Relaxed structures: Pnma PtSi(101) on Im-3m K(110)

2 cells of PtSi(101) on 3 of K(110), with [010] along [1-10]; the film is strained by +4.0% and −2.6% in the plane and −1.0% along its normal. The learned potential PET-MAD placed the film on the substrate, for up to three pairs of terminations. DFT then relaxed up to 6 Å on each side of the interface, with the rest of the substrate held and the rest of the film rigid, and the same atoms of each slab alone.

The interface (12 K, 24 Pt and 24 Si atoms), relaxed in r2SCAN+rVV10:
60
Lattice="-6.1246 4.3307 0 -1.5311 -8.6614 0 0 0 38.4" pbc="T T F"
K -6.123 -2.167 7.002
K -1.53 -2.167 7.002
K -3.061 2.164 7.002
K -3.062 -4.331 10.746
K -4.593 0 10.746
K 0 0 10.746
K -6.081 -2.296 14.308
K -2.985 2.074 14.464
K -1.404 -2.296 14.788
K -4.276 -0.88 18.247
K -3.041 -5.333 18.708
K -6.699 -3.877 18.795
Si -2.235 -1.5 20.794
Si -5.334 0.688 20.831
Pt -2.889 0.75 20.935
Pt -3.848 -3.237 21.018
Pt -6.848 -1.135 21.01
Pt -5.965 2.904 21.074
Si -2.203 -7.233 21.703
Si -5.235 -5.069 21.72
Si -2.416 -4.534 22.401
Si -5.483 -2.367 22.459
Si -3.676 0.316 23.127
Si -0.634 -1.841 23.238
Pt -3.931 -6.33 23.348
Pt -6.998 -4.136 23.367
Pt -3.012 -1.988 23.425
Pt -6.056 0.174 23.416
Pt -2.427 -4.505 24.886
Pt -5.495 -2.344 24.917
Pt -1.74 -0.081 24.981
Pt -4.807 2.09 24.983
Si -1.822 -6.835 25.073
Si -4.871 -4.681 25.068
Si -3.088 -2.028 25.797
Si -6.15 0.137 25.797
Si -0.358 -1.397 26.503
Si -3.42 0.768 26.503
Si -3.091 -5.257 27.254
Pt -1.698 -3.308 27.337
Si -6.153 -3.091 27.254
Pt -4.76 -1.143 27.337
Pt -2.466 -7.616 27.4
Pt -5.529 -5.45 27.4
Pt -1.086 -5.684 28.89
Pt -4.148 -3.519 28.89
Pt -0.367 -1.407 28.884
Pt -3.429 0.758 28.884
Si -2.756 -1.543 29.145
Si -5.819 0.623 29.145
Si -2.402 -7.532 29.865
Si -5.464 -5.367 29.865
Si -2.707 -4.716 30.674
Si -5.769 -2.55 30.674
Pt -4.066 -6.636 31.241
Pt -7.128 -4.471 31.241
Pt -3.282 -2.254 31.29
Pt -6.344 -0.089 31.29
Si -0.879 -2.107 31.406
Si -3.942 0.058 31.406

The strained slab of Pnma PtSi(101) alone (24 Pt and 24 Si atoms), relaxed in r2SCAN+rVV10:
48
Lattice="-6.1246 4.3307 0 -1.5311 -8.6614 0 0 0 24" pbc="T T F"
Si -2.39 -1.364 6.715
Si -5.452 0.802 6.715
Pt -3.072 0.893 6.827
Pt -6.134 3.059 6.827
Pt -3.858 -3.28 6.944
Pt -6.92 -1.115 6.944
Si -2.153 -7.368 7.513
Si -5.216 -5.203 7.513
Si -2.482 -4.587 8.293
Si -5.544 -2.422 8.293
Si -0.488 -1.95 9.001
Si -3.55 0.215 9.001
Pt -3.833 -6.414 9.263
Pt -6.896 -4.248 9.263
Pt -2.849 -2.091 9.267
Pt -5.911 0.074 9.267
Pt -2.337 -4.551 10.758
Pt -5.4 -2.385 10.758
Pt -1.669 -0.138 10.838
Pt -4.731 2.028 10.838
Si -1.741 -6.893 10.914
Si -4.803 -4.728 10.914
Si -2.996 -2.089 11.647
Si -6.058 0.077 11.647
Si -0.266 -1.458 12.353
Si -3.328 0.708 12.353
Si -2.998 -5.317 13.104
Si -6.061 -3.152 13.104
Pt -2.374 -7.676 13.25
Pt -5.436 -5.511 13.25
Pt -1.605 -3.369 13.187
Pt -4.668 -1.204 13.187
Pt -4.056 -3.579 14.74
Pt -0.275 -1.468 14.734
Pt -7.118 -1.414 14.74
Pt -3.337 0.698 14.734
Si -2.664 -1.603 14.994
Si -5.726 0.562 14.994
Si -2.309 -7.593 15.715
Si -5.372 -5.427 15.715
Si -2.615 -4.776 16.524
Si -5.677 -2.611 16.524
Pt -3.973 -6.697 17.091
Pt -7.036 -4.531 17.091
Pt -3.19 -2.315 17.14
Pt -6.252 -0.149 17.14
Si -0.787 -2.168 17.256
Si -3.849 -0.003 17.256
